Relaxed point defects in SrPd6Sb4 (P-6m2)

Each is one defect in a periodic cell, named by the atoms that it adds and removes. Nearby atoms may have rearranged, and its site needn't be the most stable one. Unless it was free, the lattice is the bulk crystal's, which may come from another functional.

One Sb vacancy (Pd36Sb23Sr6), relaxed in r2SCAN:
65
Lattice="3.8532 -6.6739 8.5144 -7.7064 0 8.5144 -3.8532 -6.6739 -8.5144" pbc="T T T"
Sr -3.78 -6.64 -4.292
Sb -6.103 -5.455 -2.219
Sb -3.795 -9.162 -2.121
Pd -6.193 -8.084 -2.064
Sb -1.75 -5.36 -2.058
Pd -3.958 -3.936 -2.088
Pd -1.481 -7.97 -1.923
Pd -5.248 -10.278 -0.057
Pd -7.692 -6.292 -0.079
Pd -2.289 -10.209 -0.007
Sr -11.479 -6.642 0.022
Pd -0.074 -6.114 0.042
Pd -1.587 -3.54 0.026
Sr -4.103 -6.544 0.109
Pd -2.382 -1.194 2.017
Sb -2.083 -11.939 2.109
Pd 0.274 -10.701 2.066
Sb -3.929 -9.151 2.111
Pd -9.254 -8.139 2.075
Pd -1.468 -8.051 2.129
Sb -9.029 -5.504 2.14
Sb -1.746 -5.37 2.146
Pd -3.921 -3.814 2.088
Pd -6.364 -8.045 2.169
Sb -0.116 -2.524 2.159
Sr -4.091 -6.522 4.148
Pd -3.878 -12.734 4.161
Pd -5.434 -10.204 4.232
Pd -2.448 -10.227 4.216
Sb 0.061 -9.016 4.207
Sb -3.757 -2.18 4.233
Sb -7.826 -8.849 4.297
Pd -0.01 -6.261 4.264
Pd -1.43 -3.664 4.314
Pd 1.416 -3.668 4.252
Pd -9.047 -3.648 4.303
Pd -6.103 -3.541 4.336
Pd -7.708 -6.154 4.41
Pd -1.545 -8.081 6.18
Sb -5.491 -12.08 6.328
Sb -3.94 -9.152 6.315
Pd -6.276 -7.952 6.346
Pd -3.802 -3.942 6.321
Pd -7.697 -10.594 6.396
Pd 1.473 -8.059 6.376
Sb -1.669 -5.48 6.378
Sb 1.662 -5.409 6.386
Sb -7.697 -2.552 6.443
Pd -5.304 -1.387 6.386
Sb -6.034 -5.335 6.476
Pd -2.378 -10.269 8.362
Pd -5.218 -10.363 8.469
Sb -0.103 -8.82 8.475
Sr -3.846 -6.754 8.549
Pd 0.031 -6.066 8.519
Sb -3.844 -2.331 8.538
Sb -7.575 -8.892 8.565
Pd -6.324 -3.622 8.611
Sb -3.601 -9.451 10.632
Sb -1.726 -5.311 10.613
Pd -6.009 -8.235 10.706
Pd -1.431 -7.938 10.697
Sb -6.115 -5.575 10.663
Pd -4.01 -4.014 10.754
Sr -3.84 -6.759 12.75
